Relaxed surfaces of FeSn2 (I4/mcm)

Miller indices refer to the conventional cell with roughly a = 6.5 Å, c = 5.3 Å. A slab's termination, or an adsorbate's site, needn't be the most stable one. Unless it was free, the lattice is the bulk crystal's, which may come from another functional.

A (110) slab with CO added as an adsorbate (CFe16OSn32, net moment 0.4 μB), relaxed in RPBE with the first 24 atoms held:
50
Lattice="-10.7633 0 0 -5.3817 -9.4006 0 0 0 22.1605" pbc="T T F"
Sn -13.454 -8.606 5.821
Sn -8.072 -8.606 5.821
Sn -13.454 -5.495 5.821
Sn -8.072 -5.495 5.821
Sn -10.763 -3.906 5.821
Sn -5.382 -3.906 5.821
Sn -10.763 -0.795 5.821
Sn -5.382 -0.795 5.821
Sn -10.763 -7.05 7.348
Sn -5.382 -7.05 7.348
Sn -8.072 -2.35 7.348
Sn -2.691 -2.35 7.348
Fe -12.109 -4.7 8.24
Fe -9.418 -4.7 8.24
Fe -6.727 -4.7 8.24
Fe -4.036 -4.7 8.24
Fe -9.418 0 8.24
Fe -6.727 0 8.24
Fe -4.036 0 8.24
Fe -1.345 0 8.24
Sn -13.454 -7.05 9.07
Sn -8.072 -7.05 9.07
Sn -10.763 -2.35 9.07
Sn -5.382 -2.35 9.07
Sn -10.774 -5.567 10.545
Sn -8.061 -3.831 10.545
Sn -10.778 -8.566 10.605
Sn -5.38 -8.553 10.576
Sn -5.373 -5.564 10.556
Sn -2.7 -3.834 10.556
Sn -8.057 -0.832 10.605
Sn -2.692 -0.846 10.576
Sn -13.444 -7.055 12.4
Sn -5.392 -2.34 12.403
Sn -8.039 -7.054 12.471
Sn -10.797 -2.341 12.469
Fe -9.418 -4.697 12.708
Fe -6.727 -9.397 12.834
Fe -12.119 -4.687 12.781
Fe -6.716 -4.708 12.781
Fe -4.036 -4.697 12.823
Fe -9.426 -9.39 12.879
Fe -9.408 -0.004 12.879
Fe -12.109 -9.396 12.957
Sn -10.734 -6.871 13.837
Sn -8.102 -2.523 13.835
Sn -5.361 -7.031 13.894
Sn -2.71 -2.363 13.894
C -12.11 -9.396 14.73
O -12.112 -9.396 15.906
